Relaxed crystal structures

Tc5FeRh2 (Amm2), relaxed in r2SCAN:
{"group": "Amm2", "cell": {"a": 4.286, "b": 5.425, "c": 9.458}, "sites": [["Rh", "2a", 0, 0, 0], ["Fe", "2a", 0, 0, 0.5053], ["Tc", "4d", 0, 0.2575, 0.2453], ["Rh", "2b", 0.5, 0, 0.3373], ["Tc", "2b", 0.5, 0, 0.8293], ["Tc", "4e", 0.5, 0.2383, 0.5847]]}

FeRhSi2 (P21), relaxed in r2SCAN:
{"group": "P2_1", "cell": {"a": 4.615, "b": 4.572, "c": 4.602, "beta": 90.35}, "sites": [["Fe", "2a", 0.1337, 0.139, 0.8882], ["Rh", "2a", 0.637, 0.3676, 0.6154], ["Si", "2a", 0.8518, 0.844, 0.5946], ["Si", "2a", 0.3263, 0.6584, 0.9122]]}

FeCo5Rh2 (Amm2), relaxed in r2SCAN:
{"group": "Amm2", "cell": {"a": 4.151, "b": 5.077, "c": 8.992}, "sites": [["Rh", "2a", 0, 0, 0], ["Fe", "2a", 0, 0, 0.4922], ["Co", "4d", 0, 0.2618, 0.2444], ["Rh", "2b", 0.5, 0, 0.3335], ["Co", "2b", 0.5, 0, 0.8354], ["Co", "4e", 0.5, 0.2369, 0.5925]]}

FeNi5Rh2 (I4/mmm), relaxed in r2SCAN:
{"group": "I4/mmm", "cell": {"a": 5.074, "c": 7.286}, "sites": [["Fe", "2a", 0, 0, 0], ["Ni", "2b", 0, 0, 0.5], ["Rh", "4c", 0, 0.5, 0], ["Ni", "8f", 0.25, 0.25, 0.25]]}

MnFeNi4Rh2 (I4/mmm), relaxed in r2SCAN:
{"group": "I4/mmm", "cell": {"a": 5.107, "c": 7.369}, "sites": [["Fe", "2a", 0, 0, 0], ["Mn", "2b", 0, 0, 0.5], ["Rh", "4c", 0, 0.5, 0], ["Ni", "8f", 0.25, 0.25, 0.25]]}

MnFeNi4Rh2 (P4/mmm), relaxed in r2SCAN:
{"group": "P4/mmm", "cell": {"a": 3.612, "c": 7.355}, "sites": [["Fe", "1a", 0, 0, 0], ["Mn", "1b", 0, 0, 0.5], ["Rh", "1c", 0.5, 0.5, 0], ["Rh", "1d", 0.5, 0.5, 0.5], ["Ni", "4i", 0, 0.5, 0.2462]]}

MnFeNi4Rh2 (P4mm), relaxed in r2SCAN:
{"group": "P4mm", "cell": {"a": 2.951, "c": 11.172}, "sites": [["Fe", "1a", 0, 0, 0], ["Rh", "1b", 0.5, 0.5, 0.1308], ["Mn", "1a", 0, 0, 0.2795], ["Rh", "1b", 0.5, 0.5, 0.4207], ["Ni", "1a", 0, 0, 0.5516], ["Ni", "1b", 0.5, 0.5, 0.6631], ["Ni", "1a", 0, 0, 0.7705], ["Ni", "1b", 0.5, 0.5, 0.8846]]}

MnFeNi4Rh2 (P4mm), relaxed in r2SCAN:
{"group": "P4mm", "cell": {"a": 3.674, "c": 7.098}, "sites": [["Fe", "1a", 0, 0, 0], ["Ni", "1b", 0.5, 0.5, -0.0024], ["Rh", "2c", 0.5, 0, 0.2564], ["Mn", "1a", 0, 0, 0.5242], ["Ni", "1b", 0.5, 0.5, 0.5248], ["Ni", "2c", 0.5, 0, 0.7661]]}
